Relaxed structures: P21/m Ir4Si5(001) on Fm-3m NbN(100)

5 cells of Ir4Si5(001) on 11 of NbN(100), with [1-10] along [01-3]; the film is strained by +1.1% and −0.9% in the plane and +0.1% along its normal. The learned potential PET-MAD placed the film on the substrate, for up to three pairs of terminations. DFT then relaxed up to 6 Å on each side of the interface, with the rest of the substrate held and the rest of the film rigid, and the same atoms of each slab alone.

The interface (40 Ir, 66 N, 66 Nb and 50 Si atoms), relaxed in r2SCAN+rVV10:
222
Lattice="3.1143 6.2286 0 -12.4572 9.3429 0 0 0 38.4" pbc="T T F"
N -3.106 3.116 7.089
N 0.008 3.116 7.089
N -6.221 6.23 7.089
N -3.106 6.23 7.089
N 0.008 6.23 7.089
N -12.449 9.345 7.089
N -9.335 9.344 7.089
N -6.221 9.344 7.089
N -3.106 9.344 7.089
N -9.335 12.459 7.089
N -6.221 12.459 7.089
Nb -1.551 1.558 7.364
Nb -4.666 4.672 7.364
Nb -1.551 4.672 7.364
Nb 1.563 4.672 7.364
Nb -7.78 7.786 7.364
Nb -4.666 7.786 7.364
Nb -1.551 7.786 7.364
Nb -10.894 10.9 7.364
Nb -7.78 10.9 7.364
Nb -4.666 10.9 7.364
Nb -7.78 14.015 7.364
Nb 0.001 0.001 9.287
Nb -3.114 3.116 9.287
Nb 0.001 3.116 9.287
Nb -6.228 6.23 9.287
Nb -3.113 6.23 9.287
Nb 0.001 6.23 9.287
Nb -9.342 9.344 9.287
Nb -6.228 9.344 9.287
Nb -3.113 9.344 9.287
Nb -9.342 12.458 9.287
Nb -6.228 12.458 9.287
N -1.556 1.559 9.475
N -4.67 4.673 9.475
N -1.556 4.673 9.475
N 1.558 4.673 9.475
N -7.785 7.788 9.475
N -4.67 7.788 9.475
N -1.556 7.788 9.475
N -10.899 10.902 9.475
N -7.785 10.902 9.475
N -4.67 10.902 9.475
N -7.785 14.016 9.475
N 0 0 11.64
Nb -1.557 1.557 11.64
N -3.114 3.114 11.64
N 0 3.114 11.64
Nb -4.671 4.671 11.64
Nb -1.557 4.671 11.64
Nb 1.557 4.671 11.64
N -6.229 6.229 11.64
N -3.114 6.229 11.64
N 0 6.229 11.64
Nb -7.786 7.786 11.64
Nb -4.671 7.786 11.64
Nb -1.557 7.786 11.64
N -9.343 9.343 11.64
N -6.229 9.343 11.64
N -3.114 9.343 11.64
Nb -10.9 10.9 11.64
Nb -7.786 10.9 11.64
Nb -4.671 10.9 11.64
N -9.343 12.457 11.64
N -6.229 12.457 11.64
Nb -7.786 14.014 11.64
N -4.522 10.809 13.715
Nb -2.964 3.128 13.785
Nb -0.112 3.207 13.786
N -4.657 4.671 13.78
Nb 0.027 6.022 13.757
Nb -3.137 6.454 13.757
N -7.822 7.788 13.849
Nb -3.079 9.108 13.767
Nb -12.324 9.363 13.815
Nb -6.319 9.512 13.788
N -10.904 11.069 13.779
Nb -6.23 12.234 13.76
Nb -9.269 12.639 13.78
N -1.551 1.473 13.893
N 1.603 4.652 13.934
N -1.678 4.79 13.899
N -1.355 7.751 13.871
N -4.843 7.851 13.874
Nb -9.498 9.348 13.905
N -7.973 10.916 13.908
N -7.645 13.943 13.888
Nb -6.252 6.23 13.985
N -0.01 3.004 15.93
N -3.037 6.244 15.947
Nb -10.851 10.788 15.938
Nb -4.625 11 15.878
N -3.159 3.269 15.98
Nb -4.773 4.792 16.002
N -0.042 6.156 15.997
N 2.976 6.254 15.953
Nb -7.698 7.756 16.045
Nb -1.429 7.868 16.045
N -3.166 9.322 15.98
N -6.144 9.358 16.011
N -9.367 12.402 15.981
N -6.266 12.469 15.973
Nb -1.548 4.601 16.107
Nb -4.747 7.692 16.091
Nb -7.903 13.993 16.084
Nb -1.739 1.568 16.163
Nb 1.565 4.577 16.215
N -9.337 9.219 16.177
Nb -7.823 10.851 16.152
N -6.274 6.251 16.273
N -4.626 10.933 17.948
Nb -9.333 15.491 18.043
Nb 0.029 3.254 18.064
Nb -3.266 6.193 18.053
Nb -6.314 12.253 18.111
Nb -3.288 3.095 18.169
N -4.729 4.769 18.219
Nb 0.092 6.246 18.17
Nb -6.376 9.414 18.201
Nb -2.907 9.425 18.157
N -10.857 10.889 18.207
N -1.586 7.677 18.312
Nb -9.126 9.425 18.31
N -7.956 11.039 18.33
N -1.642 4.665 18.357
N -7.825 7.671 18.429
N -4.825 7.698 18.383
N -7.931 13.882 18.367
N -1.524 1.619 18.452
N 1.506 4.799 18.543
Nb -9.682 12.556 18.748
Nb -6.388 6.084 18.902
Si -0.861 1.529 20.142
Si -1.808 4.762 20.218
Si -4.311 7.79 20.156
Si -7.695 14.155 20.19
Ir -2.013 7.158 20.432
Ir -10.964 10.313 20.365
Si -5.813 10.948 20.416
Ir -8.607 7.118 20.511
Ir -3.713 10.021 20.675
Ir 0.2 3.569 20.762
Ir -3.712 3.688 21.423
Ir -5.859 6.632 21.549
Ir -9.444 12.968 21.474
Ir -7.612 9.909 21.622
Ir 0.885 6.772 21.718
Si -3.523 6.002 21.919
Si -7.194 12.302 21.99
Si -9.262 15.35 21.953
Si -1.625 2.891 22.067
Si -5.429 9.045 22.058
Si -10.119 10.484 22.638
Si -1.407 7.408 22.701
Si -8.173 7.452 22.781
Si 0.589 4.397 22.906
Si -3.189 10.499 22.857
Si -3.1 4.163 23.682
Si -4.949 7.247 23.739
Si -8.673 13.504 23.707
Si -1.222 1.067 23.793
Si -6.817 10.421 23.765
Ir -1.043 3.31 24.345
Ir -2.915 6.377 24.305
Ir -8.748 9.235 24.337
Ir -1.856 9.152 24.325
Ir -11.639 9.503 24.287
Ir -10.558 12.263 24.302
Ir -6.632 12.65 24.336
Ir -6.863 6.082 24.352
Ir -0.043 6.128 24.395
Ir -4.79 9.484 24.365
Si -4.825 5.21 25.448
Si 2.027 5.21 25.448
Si -6.693 8.325 25.448
Si 0.158 8.325 25.448
Si -8.562 11.439 25.448
Si 0.541 2.122 26.216
Si -1.328 5.236 26.216
Si -10.048 8.35 26.216
Si -3.196 8.35 26.216
Si -5.065 11.465 26.216
Ir -1.482 3.014 27.12
Ir -4.41 3.34 27.096
Ir -3.351 6.128 27.12
Ir -6.278 6.454 27.096
Ir 0.573 6.454 27.096
Ir -12.071 9.243 27.12
Ir -5.219 9.243 27.12
Ir -8.147 9.569 27.096
Ir -7.088 12.357 27.12
Ir -10.015 12.683 27.096
Si 0.419 4.227 28.032
Si -8.301 7.342 28.032
Si -1.449 7.342 28.032
Si -10.169 10.456 28.032
Si -3.318 10.456 28.032
Si -1.101 1.133 28.815
Si -2.97 4.247 28.815
Si -4.839 7.362 28.815
Si -6.707 10.476 28.815
Si -8.576 13.59 28.815
Ir -6.773 6.151 29.831
Ir 0.078 6.151 29.831
Ir -8.642 9.265 29.831
Ir -1.79 9.265 29.831
Ir -10.51 12.379 29.831
Ir -0.961 3.358 29.9
Ir -2.83 6.473 29.9
Ir -11.55 9.587 29.9
Ir -4.698 9.587 29.9
Ir -6.567 12.701 29.9
Si -4.757 5.251 30.48
Si 2.095 5.251 30.48
Si -6.625 8.365 30.48
Si 0.226 8.365 30.48
Si -8.494 11.479 30.48
Si 0.442 2.078 31.357
Si -1.427 5.192 31.357
Si -10.146 8.307 31.357
Si -3.295 8.307 31.357
Si -5.164 11.421 31.357

The strained slab of P21/m Ir4Si5(001) alone (40 Ir and 50 Si atoms), relaxed in r2SCAN+rVV10:
90
Lattice="3.1143 6.2286 0 -12.4572 9.3429 0 0 0 25.6" pbc="T T F"
Si -0.398 1.617 7.191
Si -4.141 7.861 7.197
Si -2.028 4.877 7.314
Si -5.837 11.031 7.264
Si -7.742 14.186 7.269
Ir 0.048 3.863 7.604
Ir -8.73 7.09 7.599
Ir -1.957 7.194 7.6
Ir -3.719 10.118 7.595
Ir -10.678 10.27 7.591
Ir -3.776 3.828 8.671
Ir -5.736 6.891 8.704
Ir 1.121 6.89 8.713
Ir -7.529 10.036 8.694
Ir -9.423 13.147 8.676
Si -1.581 2.996 9.034
Si -3.475 6.153 9.033
Si -5.319 9.227 9.041
Si -12.198 9.254 9.037
Si -7.194 12.365 9.028
Si 0.675 4.426 9.774
Si -8.053 7.555 9.78
Si -1.202 7.561 9.772
Si -9.915 10.668 9.755
Si -3.055 10.655 9.761
Si -1.111 1.177 10.811
Si -2.963 4.305 10.797
Si -4.851 7.406 10.808
Si -6.703 10.531 10.807
Si -8.579 13.641 10.795
Ir -11.515 9.645 11.349
Ir -0.919 3.407 11.354
Ir -6.749 6.183 11.395
Ir 0.097 6.187 11.394
Ir -2.796 6.538 11.353
Ir -8.619 9.315 11.391
Ir -1.76 9.315 11.394
Ir -4.656 9.637 11.353
Ir -10.48 12.418 11.396
Ir -6.53 12.763 11.355
Si -2.857 2.207 12.48
Si -4.725 5.321 12.48
Si 2.126 5.321 12.48
Si -6.594 8.435 12.48
Si -8.463 11.55 12.48
Si 0.64 2.232 13.248
Si -1.228 5.347 13.248
Si -9.948 8.461 13.248
Si -3.097 8.461 13.248
Si -4.965 11.575 13.248
Ir -4.31 3.451 14.128
Ir -6.179 6.565 14.128
Ir 0.672 6.565 14.128
Ir -8.047 9.679 14.128
Ir -9.916 12.794 14.128
Ir -1.383 3.125 14.152
Ir -3.251 6.239 14.152
Ir -11.971 9.353 14.152
Ir -5.12 9.353 14.152
Ir -6.988 12.468 14.152
Si 0.519 4.338 15.064
Si -8.201 7.452 15.064
Si -1.35 7.452 15.064
Si -10.07 10.567 15.064
Si -3.218 10.567 15.064
Si -1.002 1.244 15.847
Si -2.871 4.358 15.847
Si -4.739 7.472 15.847
Si -6.608 10.587 15.847
Si -8.476 13.701 15.847
Ir -0.862 3.469 16.931
Ir -6.673 6.262 16.863
Ir 0.178 6.262 16.863
Ir -2.73 6.583 16.931
Ir -8.542 9.376 16.863
Ir -1.691 9.376 16.863
Ir -11.45 9.698 16.931
Ir -4.599 9.698 16.931
Ir -10.411 12.49 16.863
Ir -6.467 12.812 16.931
Si -2.789 2.247 17.512
Si -4.657 5.361 17.512
Si 2.194 5.361 17.512
Si -6.526 8.476 17.512
Si -8.395 11.59 17.512
Si 0.541 2.189 18.389
Si -1.327 5.303 18.389
Si -10.047 8.417 18.389
Si -3.196 8.417 18.389
Si -5.064 11.532 18.389
